Relaxed structures from a DFT study of N at the Σ5 (310)[001] symmetric tilt grain boundary in fcc Cu

They can include metastable forms and reference structures, such as a clean host or a free molecule. Learned potentials proposed many of the starting structures, and made any amorphous part.

A periodic cell (Cu159N), relaxed in r2SCAN with the first 24 atoms held:
160
Lattice="7.1513 5.6536 0 -7.1513 5.6536 0 0 0 23.2678" pbc="T T T"
Cu 0.894 0.896 0
Cu -4.469 4.713 0
Cu -0.894 4.713 0
Cu 2.682 4.714 0
Cu -2.682 6.549 0
Cu 0.894 6.549 0
Cu 4.47 6.549 0
Cu -0.894 10.367 0
Cu -2.681 3.13 1.147
Cu 0.894 3.131 1.147
Cu -2.682 8.784 1.147
Cu 0.894 8.784 1.147
Cu -0.894 1.404 1.563
Cu -4.469 7.059 1.563
Cu -0.894 7.058 1.563
Cu 2.682 7.058 1.563
Cu -0.894 1.404 21.704
Cu -4.469 7.059 21.704
Cu -0.894 7.058 21.704
Cu 2.682 7.058 21.704
Cu -2.681 3.13 22.12
Cu 0.894 3.131 22.12
Cu -2.682 8.784 22.12
Cu 0.894 8.784 22.12
Cu -6.26 5.358 2.104
Cu -2.682 5.36 2.104
Cu 0.897 5.36 2.105
Cu 4.469 5.358 2.106
Cu -4.468 3.699 2.708
Cu -0.891 3.701 2.707
Cu 2.684 3.698 2.714
Cu -0.892 9.35 2.711
Cu 0.896 1.959 3.297
Cu -2.682 7.612 3.298
Cu 0.897 7.614 3.298
Cu 4.473 7.613 3.294
Cu -4.472 5.937 3.839
Cu -0.892 5.939 3.838
Cu 2.686 5.941 3.84
Cu 6.259 5.937 3.838
Cu -2.681 4.25 4.396
Cu 0.898 4.25 4.399
Cu 4.474 4.247 4.403
Cu 0.9 9.9 4.402
Cu 2.683 2.548 4.987
Cu -0.89 2.557 4.975
Cu -0.893 8.2 4.983
Cu 2.692 8.207 4.98
Cu 0.892 0.852 5.557
Cu -2.685 6.498 5.553
Cu 0.899 6.504 5.552
Cu 4.478 6.511 5.555
Cu -4.468 4.82 6.118
Cu -0.889 4.822 6.105
Cu 2.692 4.821 6.104
Cu -0.884 10.469 6.107
Cu -2.674 3.148 6.673
Cu 0.899 3.139 6.673
Cu -2.683 8.76 6.672
Cu 0.898 8.763 6.668
Cu -0.882 1.449 7.241
Cu -4.488 7.064 7.261
Cu -0.898 7.059 7.261
Cu 2.699 7.077 7.252
Cu -6.271 5.35 7.845
Cu -2.672 5.411 7.848
Cu 0.903 5.395 7.83
Cu 4.495 5.372 7.819
Cu -4.476 3.72 8.372
Cu 2.696 3.715 8.361
Cu -0.884 3.774 8.386
Cu -0.916 9.322 8.356
Cu 0.886 1.991 8.925
Cu -2.708 7.636 8.94
Cu 0.931 7.627 8.905
Cu 4.495 7.642 8.904
Cu 2.743 5.94 9.543
Cu 6.286 5.943 9.494
Cu -4.541 5.935 9.56
Cu -0.904 6.205 9.752
Cu 4.541 4.225 10.106
Cu -2.662 4.318 10.073
Cu 0.892 4.271 10.086
Cu 0.722 9.698 10.252
Cu -0.902 2.505 10.49
Cu 2.687 2.527 10.484
Cu 2.768 8.182 10.487
N 0.045 7.764 10.631
Cu 0.953 0.974 11.604
Cu -4.502 4.724 11.623
Cu -0.896 4.702 11.649
Cu 2.735 4.71 11.63
Cu 6.211 5.032 11.681
Cu -2.8 6.517 11.689
Cu 1.043 6.503 11.724
Cu 4.382 6.658 11.677
Cu -0.89 8.218 12.265
Cu -0.885 2.49 12.789
Cu 2.688 2.52 12.783
Cu 2.687 8.213 12.804
Cu 4.511 4.231 13.18
Cu -2.684 4.258 13.197
Cu 0.911 4.252 13.186
Cu 0.855 9.943 13.173
Cu -4.474 5.948 13.726
Cu -0.887 5.996 13.674
Cu 2.696 5.956 13.714
Cu 6.246 5.972 13.835
Cu -2.607 7.616 14.223
Cu 0.845 7.632 14.263
Cu 0.906 1.974 14.351
Cu 4.468 7.634 14.357
Cu -0.889 9.309 14.826
Cu -4.488 3.715 14.925
Cu -0.887 3.723 14.904
Cu 2.701 3.703 14.912
Cu -2.672 5.394 15.442
Cu 0.895 5.394 15.436
Cu -6.26 5.379 15.462
Cu 4.463 5.378 15.46
Cu -0.891 1.444 16.047
Cu -4.442 7.076 15.995
Cu -0.891 7.064 16.005
Cu 2.664 7.079 16.001
Cu -2.686 3.132 16.599
Cu 0.904 3.131 16.597
Cu -2.664 8.757 16.567
Cu 0.879 8.764 16.579
Cu -0.898 10.462 17.134
Cu -4.471 4.823 17.166
Cu -0.891 4.818 17.165
Cu 2.686 4.819 17.159
Cu 0.902 0.858 17.714
Cu -2.677 6.501 17.718
Cu 0.895 6.5 17.717
Cu 4.466 6.511 17.715
Cu 2.691 2.549 18.277
Cu -0.892 2.557 18.295
Cu -0.893 8.198 18.281
Cu 2.675 8.204 18.28
Cu -2.684 4.248 18.871
Cu 0.899 4.248 18.87
Cu 4.473 4.245 18.854
Cu 0.889 9.902 18.858
Cu -4.47 5.938 19.433
Cu -0.892 5.936 19.435
Cu 2.683 5.937 19.431
Cu 6.258 5.938 19.419
Cu 0.897 1.961 19.97
Cu -2.681 7.613 19.969
Cu 0.893 7.614 19.97
Cu 4.469 7.614 19.971
Cu -4.473 3.698 20.555
Cu -0.894 3.698 20.561
Cu 2.684 3.696 20.554
Cu -0.895 9.35 20.553
Cu -6.259 5.36 21.159
Cu -2.682 5.359 21.164
Cu 0.897 5.36 21.164
Cu 4.474 5.358 21.158

A periodic cell (Cu160N), relaxed in r2SCAN with the first 24 atoms held:
161
Lattice="7.1513 5.6536 0 -7.1513 5.6536 0 0 0 23.2678" pbc="T T T"
Cu 0.894 0.896 0
Cu -4.469 4.713 0
Cu -0.894 4.713 0
Cu 2.682 4.714 0
Cu -2.682 6.549 0
Cu 0.894 6.549 0
Cu 4.47 6.549 0
Cu -0.894 10.367 0
Cu -2.681 3.13 1.147
Cu 0.894 3.131 1.147
Cu -2.682 8.784 1.147
Cu 0.894 8.784 1.147
Cu -0.894 1.404 1.563
Cu -4.469 7.059 1.563
Cu -0.894 7.058 1.563
Cu 2.682 7.058 1.563
Cu -0.894 1.404 21.704
Cu -4.469 7.059 21.704
Cu -0.894 7.058 21.704
Cu 2.682 7.058 21.704
Cu -2.681 3.13 22.12
Cu 0.894 3.131 22.12
Cu -2.682 8.784 22.12
Cu 0.894 8.784 22.12
Cu -6.254 5.357 2.095
Cu -2.684 5.357 2.096
Cu 0.892 5.357 2.092
Cu 4.472 5.358 2.095
Cu -4.469 3.696 2.705
Cu -0.896 3.698 2.699
Cu 2.683 3.699 2.697
Cu -0.89 9.351 2.7
Cu 0.895 1.958 3.284
Cu -2.68 7.611 3.284
Cu 0.895 7.61 3.284
Cu 4.47 7.611 3.284
Cu -4.467 5.937 3.826
Cu -0.895 5.936 3.819
Cu 2.684 5.936 3.818
Cu 6.263 5.936 3.821
Cu -2.682 4.243 4.387
Cu 0.892 4.246 4.373
Cu 4.476 4.245 4.375
Cu 0.897 9.898 4.387
Cu -0.894 2.546 4.962
Cu 2.686 2.55 4.963
Cu -0.888 8.198 4.963
Cu 2.684 8.195 4.969
Cu 0.898 0.848 5.53
Cu -2.681 6.501 5.529
Cu 0.892 6.5 5.524
Cu 4.476 6.5 5.524
Cu -4.466 4.808 6.085
Cu -0.897 4.814 6.078
Cu 2.686 4.823 6.07
Cu -0.883 10.466 6.08
Cu 0.894 3.126 6.628
Cu -2.674 8.778 6.632
Cu -2.682 3.11 6.655
Cu 0.9 8.763 6.655
Cu -0.888 1.416 7.226
Cu -4.464 7.07 7.227
Cu -0.891 7.069 7.229
Cu 2.687 7.07 7.233
Cu -6.247 5.376 7.796
Cu -2.684 5.376 7.794
Cu 0.89 5.385 7.776
Cu 4.484 5.384 7.777
Cu -4.464 3.702 8.348
Cu -0.893 3.708 8.329
Cu 2.688 3.724 8.296
Cu -0.885 9.357 8.331
Cu 0.889 1.992 8.866
Cu -2.668 7.643 8.873
Cu 0.894 7.598 8.921
Cu 4.483 7.6 8.921
Cu -4.462 5.962 9.52
Cu -0.91 5.954 9.531
Cu 2.691 5.951 9.508
Cu 6.284 5.952 9.531
Cu 0.9 4.296 10.035
Cu 4.474 4.289 10.038
Cu -2.664 4.214 10.055
Cu 0.889 9.869 10.054
Cu 2.681 2.621 10.421
Cu -0.867 2.525 10.479
Cu -0.903 8.18 10.481
Cu 2.687 8.152 10.49
N -4.465 6.672 11.522
Cu -4.464 4.691 11.64
Cu -0.862 4.717 11.636
Cu 2.686 4.815 11.633
Cu 0.857 6.601 11.634
Cu 4.514 6.599 11.616
Cu -0.915 10.372 11.635
Cu 0.735 0.897 11.747
Cu -2.511 6.556 11.726
Cu -0.91 2.52 12.797
Cu 2.684 2.542 12.8
Cu -0.873 8.176 12.799
Cu 2.686 8.153 12.786
Cu -2.667 4.223 13.226
Cu 4.461 4.248 13.218
Cu 0.911 4.251 13.219
Cu 0.888 9.874 13.227
Cu -0.882 5.937 13.745
Cu 6.25 5.935 13.745
Cu -4.47 5.925 13.794
Cu 2.686 5.938 13.759
Cu 0.886 1.956 14.371
Cu -2.667 7.61 14.373
Cu 0.905 7.594 14.363
Cu 4.467 7.595 14.363
Cu -4.467 3.685 14.937
Cu -0.888 3.69 14.943
Cu 2.685 3.683 14.939
Cu -0.893 9.342 14.945
Cu -6.261 5.364 15.484
Cu -2.674 5.365 15.482
Cu 0.899 5.365 15.486
Cu 4.471 5.365 15.485
Cu -0.895 1.403 16.042
Cu -4.469 7.057 16.042
Cu -0.888 7.055 16.043
Cu 2.685 7.056 16.044
Cu -2.68 3.104 16.622
Cu 0.895 3.104 16.626
Cu -2.679 8.757 16.627
Cu 0.897 8.757 16.622
Cu -4.468 4.802 17.188
Cu -0.89 4.802 17.189
Cu 2.684 4.802 17.186
Cu -0.894 10.456 17.191
Cu 0.894 0.836 17.74
Cu -2.679 6.489 17.74
Cu 0.897 6.49 17.743
Cu 4.473 6.49 17.744
Cu -0.893 2.535 18.307
Cu 2.683 2.536 18.302
Cu -0.891 8.19 18.306
Cu 2.684 8.192 18.303
Cu -2.679 4.238 18.884
Cu 0.896 4.236 18.888
Cu 4.471 4.235 18.89
Cu 0.894 9.891 18.885
Cu -4.469 5.93 19.445
Cu -0.893 5.929 19.447
Cu 2.684 5.929 19.444
Cu 6.258 5.929 19.449
Cu 0.894 1.952 19.984
Cu -2.68 7.605 19.983
Cu 0.896 7.607 19.983
Cu 4.469 7.607 19.984
Cu -4.469 3.694 20.565
Cu -0.895 3.693 20.568
Cu 2.682 3.693 20.567
Cu -0.893 9.348 20.569
Cu -6.254 5.355 21.173
Cu -2.682 5.356 21.172
Cu 0.896 5.357 21.172
Cu 4.471 5.357 21.173

A slab (Cu160N), relaxed in r2SCAN with the first 24 atoms held:
161
Lattice="7.1513 5.6536 0 -7.1513 5.6536 0 0 0 35.08" pbc="T T F"
Cu -0.896 1.426 16.55
Cu -4.472 7.081 16.55
Cu -0.896 7.08 16.55
Cu 2.679 7.08 16.55
Cu -2.684 3.153 16.962
Cu 0.891 3.153 16.962
Cu -2.684 8.807 16.962
Cu 0.891 8.807 16.962
Cu 0.891 0.918 18.105
Cu -4.472 4.739 18.09
Cu -0.896 4.739 18.09
Cu 2.679 4.74 18.09
Cu -2.684 6.572 18.105
Cu 0.891 6.572 18.105
Cu 4.467 6.572 18.105
Cu -0.896 10.393 18.09
Cu -2.684 3.146 19.253
Cu 0.891 3.147 19.253
Cu -2.684 8.8 19.253
Cu 0.891 8.8 19.253
Cu -0.896 1.416 19.671
Cu -4.472 7.071 19.671
Cu -0.896 7.07 19.671
Cu 2.679 7.07 19.671
N -4.466 6.625 6.449
Cu -4.465 4.743 6.484
Cu -0.866 4.848 6.504
Cu 2.685 4.96 6.499
Cu -0.917 10.5 6.502
Cu 0.852 0.867 6.916
Cu -2.633 6.523 6.916
Cu 0.863 6.551 7.001
Cu 4.508 6.551 6.999
Cu 2.682 2.624 7.391
Cu -0.877 2.564 7.494
Cu -0.904 8.217 7.493
Cu 2.685 8.172 7.478
Cu -2.667 4.198 8.024
Cu 0.91 4.253 8.032
Cu 4.46 4.252 8.031
Cu 0.886 9.852 8.023
Cu -4.467 5.978 8.65
Cu -0.908 5.981 8.627
Cu 6.277 5.98 8.625
Cu 2.685 5.978 8.65
Cu 0.9 2.025 9.184
Cu -2.683 7.679 9.184
Cu 0.892 7.67 9.207
Cu 4.477 7.669 9.206
Cu -4.467 3.705 9.742
Cu 2.684 3.696 9.736
Cu -0.888 3.711 9.757
Cu -0.895 9.364 9.757
Cu -6.254 5.391 10.313
Cu -2.683 5.392 10.313
Cu 0.894 5.397 10.321
Cu 4.473 5.396 10.319
Cu -0.883 1.432 10.884
Cu -4.468 7.085 10.892
Cu -0.901 7.086 10.885
Cu 2.685 7.086 10.889
Cu 0.902 3.131 11.45
Cu -2.687 8.785 11.449
Cu -2.681 3.133 11.453
Cu 0.895 8.785 11.453
Cu -4.469 4.822 12.014
Cu -0.891 4.826 12.021
Cu 2.683 4.825 12.018
Cu -0.894 10.479 12.021
Cu 0.895 0.861 12.583
Cu -2.683 6.515 12.583
Cu 0.892 6.517 12.582
Cu 4.473 6.518 12.582
Cu -0.892 2.562 13.141
Cu -0.896 8.215 13.14
Cu 2.681 8.214 13.143
Cu 2.682 2.561 13.151
Cu -2.682 4.261 13.715
Cu 0.895 4.259 13.717
Cu 4.468 4.258 13.718
Cu 0.892 9.915 13.715
Cu -4.471 5.951 14.283
Cu -0.895 5.953 14.286
Cu 2.68 5.954 14.284
Cu 6.256 5.954 14.286
Cu 0.891 1.977 14.825
Cu -2.682 7.63 14.826
Cu 0.891 7.632 14.825
Cu 4.468 7.631 14.825
Cu -4.472 3.716 15.402
Cu -0.898 3.716 15.402
Cu 2.68 3.72 15.41
Cu -0.894 9.37 15.402
Cu -6.258 5.379 16.006
Cu -2.684 5.379 16.007
Cu 0.89 5.38 16.005
Cu 4.47 5.379 16.005
Cu -6.26 5.373 20.199
Cu -2.684 5.374 20.2
Cu 0.892 5.374 20.201
Cu 4.466 5.374 20.2
Cu -4.472 3.714 20.802
Cu -0.896 3.714 20.801
Cu 2.679 3.713 20.803
Cu -0.897 9.368 20.8
Cu 0.892 1.97 21.392
Cu -2.683 7.624 21.392
Cu 0.893 7.624 21.392
Cu 4.468 7.625 21.393
Cu -4.47 5.945 21.932
Cu -0.894 5.945 21.933
Cu 2.682 5.945 21.933
Cu 6.257 5.945 21.932
Cu -2.682 4.256 22.488
Cu 0.894 4.256 22.489
Cu 4.47 4.256 22.489
Cu 0.894 9.91 22.488
Cu -0.893 2.561 23.066
Cu 2.682 2.561 23.068
Cu -0.894 8.214 23.066
Cu 2.682 8.214 23.067
Cu 0.894 0.86 23.637
Cu -2.682 6.514 23.637
Cu 0.893 6.514 23.637
Cu 4.47 6.514 23.637
Cu -4.47 4.823 24.195
Cu -0.895 4.822 24.197
Cu 2.681 4.823 24.197
Cu -0.894 10.476 24.196
Cu -2.682 3.128 24.762
Cu 0.893 3.128 24.763
Cu -2.682 8.781 24.763
Cu 0.893 8.781 24.762
Cu -0.893 1.442 25.332
Cu -4.469 7.095 25.333
Cu -0.894 7.095 25.332
Cu 2.682 7.096 25.332
Cu -6.257 5.413 25.892
Cu -2.682 5.413 25.892
Cu 0.894 5.413 25.892
Cu 4.47 5.413 25.892
Cu -4.468 3.713 26.442
Cu -0.893 3.713 26.443
Cu 2.683 3.713 26.443
Cu -0.892 9.366 26.443
Cu 0.896 1.959 27.068
Cu -2.679 7.612 27.067
Cu 0.896 7.612 27.067
Cu 4.473 7.612 27.067
Cu -4.468 5.945 27.607
Cu -0.892 5.945 27.607
Cu 2.683 5.945 27.606
Cu 6.259 5.945 27.606
Cu -2.679 4.257 28.08
Cu 0.896 4.257 28.08
Cu 4.472 4.257 28.08
Cu 0.897 9.91 28.079
Cu -0.892 2.604 28.582
Cu 2.684 2.604 28.581
Cu -0.891 8.258 28.582
Cu 2.684 8.257 28.58

A slab (Cu160N), relaxed in r2SCAN with the first 24 atoms held:
161
Lattice="7.1513 5.6536 0 -7.1513 5.6536 0 0 0 35.08" pbc="T T F"
Cu -0.896 1.426 16.55
Cu -4.472 7.081 16.55
Cu -0.896 7.08 16.55
Cu 2.679 7.08 16.55
Cu -2.684 3.153 16.962
Cu 0.891 3.153 16.962
Cu -2.684 8.807 16.962
Cu 0.891 8.807 16.962
Cu 0.891 0.918 18.105
Cu -4.472 4.739 18.09
Cu -0.896 4.739 18.09
Cu 2.679 4.74 18.09
Cu -2.684 6.572 18.105
Cu 0.891 6.572 18.105
Cu 4.467 6.572 18.105
Cu -0.896 10.393 18.09
Cu -2.684 3.146 19.253
Cu 0.891 3.147 19.253
Cu -2.684 8.8 19.253
Cu 0.891 8.8 19.253
Cu -0.896 1.416 19.671
Cu -4.472 7.071 19.671
Cu -0.896 7.07 19.671
Cu 2.679 7.07 19.671
Cu -4.466 4.873 6.497
Cu -0.891 4.873 6.496
Cu 2.686 4.873 6.496
Cu -0.891 10.527 6.497
Cu 0.897 0.873 7.001
Cu -2.678 6.527 7
Cu 0.897 6.527 7
Cu 4.473 6.526 7
Cu -0.891 2.56 7.476
Cu 2.685 2.56 7.476
Cu -0.891 8.214 7.477
Cu 2.685 8.214 7.477
Cu -2.678 4.226 8.012
Cu 0.897 4.226 8.011
Cu 4.473 4.226 8.012
Cu 0.897 9.88 8.013
Cu -4.467 5.981 8.636
Cu -0.891 5.981 8.635
Cu 2.684 5.981 8.635
Cu 6.26 5.981 8.636
Cu 0.896 2.027 9.193
Cu -2.68 7.681 9.193
Cu 0.896 7.681 9.192
Cu 4.472 7.681 9.193
Cu -0.893 3.71 9.75
Cu 2.683 3.71 9.75
Cu -4.468 3.71 9.751
Cu -0.893 9.363 9.75
Cu -6.256 5.392 10.313
Cu -2.68 5.393 10.312
Cu 0.895 5.392 10.312
Cu 4.471 5.392 10.311
Cu -0.892 1.436 10.884
Cu -4.468 7.09 10.883
Cu -0.892 7.09 10.883
Cu 2.683 7.089 10.883
Cu -2.68 3.132 11.454
Cu 0.895 3.133 11.454
Cu -2.681 8.786 11.454
Cu 0.895 8.786 11.453
Cu -4.468 4.827 12.018
Cu -0.893 4.827 12.017
Cu 2.683 4.827 12.017
Cu -0.893 10.481 12.018
Cu 0.894 0.863 12.578
Cu -2.681 6.516 12.578
Cu 0.894 6.516 12.578
Cu 4.47 6.516 12.578
Cu -0.894 2.562 13.145
Cu 2.682 2.562 13.145
Cu -0.894 8.215 13.143
Cu 2.682 8.216 13.143
Cu -2.683 4.261 13.719
Cu 0.893 4.261 13.72
Cu 4.468 4.261 13.719
Cu 0.893 9.915 13.717
Cu -4.472 5.955 14.285
Cu -0.896 5.955 14.285
Cu 2.679 5.954 14.285
Cu 6.256 5.955 14.286
Cu 0.892 1.977 14.824
Cu -2.684 7.631 14.824
Cu 0.891 7.631 14.824
Cu 4.467 7.631 14.824
Cu -4.473 3.716 15.403
Cu -0.896 3.718 15.404
Cu 2.679 3.718 15.404
Cu -0.896 9.37 15.402
Cu -6.259 5.378 16.007
Cu -2.685 5.379 16.006
Cu 0.892 5.379 16.006
Cu 4.468 5.379 16.006
Cu -6.26 5.371 20.2
Cu -2.687 5.372 20.202
Cu 0.891 5.374 20.2
Cu 4.468 5.373 20.202
Cu -4.473 3.71 20.805
Cu -0.897 3.711 20.805
Cu 2.68 3.71 20.804
Cu -0.896 9.366 20.804
Cu 0.892 1.966 21.391
Cu -2.684 7.623 21.395
Cu 0.892 7.625 21.392
Cu 4.469 7.624 21.395
Cu -4.471 5.945 21.934
Cu -0.896 5.944 21.933
Cu 2.683 5.943 21.932
Cu 6.257 5.945 21.934
Cu -2.681 4.252 22.488
Cu 0.894 4.25 22.483
Cu 4.467 4.251 22.489
Cu 0.893 9.909 22.493
Cu -0.889 2.558 23.069
Cu 2.676 2.558 23.069
Cu -0.895 8.21 23.067
Cu 2.683 8.21 23.067
Cu 0.893 0.857 23.639
Cu -2.685 6.511 23.635
Cu 0.894 6.508 23.63
Cu 4.473 6.51 23.635
Cu -4.47 4.814 24.192
Cu -0.886 4.82 24.193
Cu 2.674 4.82 24.194
Cu -0.894 10.466 24.192
Cu -2.673 3.119 24.76
Cu 0.893 3.12 24.775
Cu -2.69 8.773 24.76
Cu 0.895 8.766 24.765
Cu -0.884 1.436 25.338
Cu -4.478 7.09 25.338
Cu -0.893 7.094 25.327
Cu 2.682 7.094 25.327
Cu -6.257 5.4 25.886
Cu -2.681 5.407 25.881
Cu 0.896 5.42 25.903
Cu 4.47 5.407 25.881
Cu -4.468 3.7 26.438
Cu -0.891 3.721 26.442
Cu 2.682 3.72 26.442
Cu -0.893 9.353 26.439
Cu 0.895 1.921 27.097
Cu -2.695 7.623 27.064
Cu 0.896 7.587 27.101
Cu 4.488 7.622 27.066
Cu -4.435 5.918 27.592
Cu 6.228 5.918 27.593
Cu -0.931 5.97 27.59
Cu 2.723 5.97 27.589
Cu -2.679 4.248 28.078
Cu 4.47 4.248 28.077
Cu 0.897 9.884 28.063
Cu 0.896 4.407 28.15
Cu -0.922 8.264 28.591
Cu 2.714 8.263 28.591
Cu -0.931 2.602 28.656
Cu 2.723 2.599 28.655
N 0.896 2.699 28.918

A slab (Cu159N), relaxed in r2SCAN with the first 24 atoms held:
160
Lattice="7.1513 5.6536 0 -7.1513 5.6536 0 0 0 35.08" pbc="T T F"
Cu -0.896 1.426 16.55
Cu -4.472 7.081 16.55
Cu -0.896 7.08 16.55
Cu 2.679 7.08 16.55
Cu -2.684 3.153 16.962
Cu 0.891 3.153 16.962
Cu -2.684 8.807 16.962
Cu 0.891 8.807 16.962
Cu 0.891 0.918 18.105
Cu -4.472 4.739 18.09
Cu -0.896 4.739 18.09
Cu 2.679 4.74 18.09
Cu -2.684 6.572 18.105
Cu 0.891 6.572 18.105
Cu 4.467 6.572 18.105
Cu -0.896 10.393 18.09
Cu -2.684 3.146 19.253
Cu 0.891 3.147 19.253
Cu -2.684 8.8 19.253
Cu 0.891 8.8 19.253
Cu -0.896 1.416 19.671
Cu -4.472 7.071 19.671
Cu -0.896 7.07 19.671
Cu 2.679 7.07 19.671
Cu -4.467 4.874 6.496
Cu -0.892 4.872 6.498
Cu 2.684 4.873 6.496
Cu -0.892 10.528 6.495
Cu 0.897 0.874 7
Cu -2.679 6.527 7.001
Cu 0.896 6.527 7
Cu 4.471 6.527 7
Cu -0.892 2.56 7.476
Cu 2.684 2.56 7.476
Cu -0.891 8.214 7.477
Cu 2.683 8.214 7.476
Cu -2.68 4.226 8.012
Cu 0.896 4.226 8.012
Cu 4.472 4.227 8.011
Cu 0.896 9.881 8.011
Cu -4.468 5.981 8.635
Cu -0.892 5.981 8.636
Cu 2.683 5.981 8.635
Cu 6.259 5.981 8.635
Cu 0.895 2.027 9.193
Cu -2.68 7.681 9.193
Cu 0.895 7.681 9.193
Cu 4.47 7.681 9.193
Cu -0.894 3.71 9.75
Cu 2.683 3.709 9.749
Cu -4.469 3.71 9.75
Cu -0.893 9.364 9.75
Cu -6.257 5.393 10.312
Cu -2.682 5.393 10.312
Cu 0.895 5.392 10.312
Cu 4.47 5.393 10.311
Cu -0.893 1.436 10.883
Cu -4.469 7.09 10.884
Cu -0.893 7.09 10.884
Cu 2.682 7.09 10.883
Cu -2.682 3.133 11.454
Cu 0.894 3.133 11.453
Cu -2.681 8.787 11.454
Cu 0.894 8.786 11.454
Cu -4.469 4.827 12.018
Cu -0.894 4.827 12.017
Cu 2.683 4.827 12.016
Cu -0.894 10.481 12.018
Cu 0.893 0.863 12.578
Cu -2.683 6.516 12.578
Cu 0.895 6.516 12.578
Cu 4.47 6.516 12.577
Cu -0.895 2.562 13.144
Cu 2.681 2.562 13.145
Cu -0.894 8.216 13.145
Cu 2.682 8.216 13.144
Cu -2.684 4.262 13.719
Cu 0.893 4.261 13.718
Cu 4.468 4.262 13.72
Cu 0.893 9.915 13.718
Cu -4.473 5.954 14.286
Cu -0.896 5.955 14.284
Cu 2.68 5.954 14.284
Cu 6.255 5.954 14.286
Cu 0.891 1.977 14.824
Cu -2.684 7.631 14.824
Cu 0.892 7.631 14.823
Cu 4.467 7.631 14.824
Cu -4.472 3.717 15.405
Cu -0.897 3.718 15.404
Cu 2.679 3.717 15.404
Cu -0.896 9.37 15.403
Cu -6.259 5.378 16.006
Cu -2.684 5.38 16.006
Cu 0.891 5.38 16.005
Cu 4.467 5.379 16.007
Cu -6.26 5.372 20.201
Cu -2.686 5.372 20.198
Cu 0.893 5.372 20.201
Cu 4.468 5.372 20.197
Cu -4.473 3.708 20.807
Cu -0.897 3.712 20.803
Cu 2.681 3.709 20.806
Cu -0.896 9.361 20.81
Cu 0.892 1.968 21.393
Cu -2.682 7.62 21.393
Cu 0.894 7.62 21.393
Cu 4.466 7.621 21.398
Cu -4.468 5.943 21.93
Cu -0.893 5.941 21.928
Cu 2.681 5.94 21.929
Cu 6.252 5.943 21.931
Cu -2.682 4.253 22.486
Cu 0.895 4.25 22.486
Cu 4.468 4.251 22.487
Cu 0.892 9.906 22.489
Cu -0.893 2.559 23.064
Cu 2.68 2.554 23.068
Cu -0.891 8.205 23.072
Cu 2.677 8.208 23.073
Cu 0.891 0.853 23.628
Cu -2.675 6.509 23.634
Cu 0.893 6.503 23.639
Cu 4.46 6.507 23.641
Cu -4.47 4.822 24.191
Cu -0.884 4.822 24.198
Cu 2.675 4.819 24.201
Cu -0.898 10.469 24.19
Cu -2.68 3.129 24.754
Cu 0.896 3.125 24.767
Cu -2.682 8.779 24.76
Cu 0.887 8.775 24.769
Cu -0.893 1.431 25.313
Cu -4.478 7.078 25.324
Cu -0.894 7.102 25.34
Cu 2.679 7.093 25.338
Cu -6.267 5.406 25.878
Cu -2.671 5.409 25.887
Cu 0.902 5.406 25.913
Cu 4.462 5.399 25.897
Cu -4.479 3.718 26.428
Cu -0.89 3.674 26.436
Cu 2.682 3.678 26.446
Cu -0.888 9.349 26.483
Cu -2.651 7.629 27.044
Cu 4.466 7.616 27.036
Cu 0.885 1.918 27.091
Cu 0.849 7.705 27.119
Cu -0.967 5.934 27.627
Cu 6.213 5.937 27.584
Cu -4.407 5.95 27.595
Cu 2.747 5.952 27.681
N 0.879 6.019 28.017
Cu -2.673 4.247 28.068
Cu 4.477 4.229 28.058
Cu 0.916 10.009 28.052
Cu 0.882 4.149 28.177
Cu -0.935 2.554 28.592
Cu 2.701 2.561 28.576
Cu 2.731 8.338 28.588
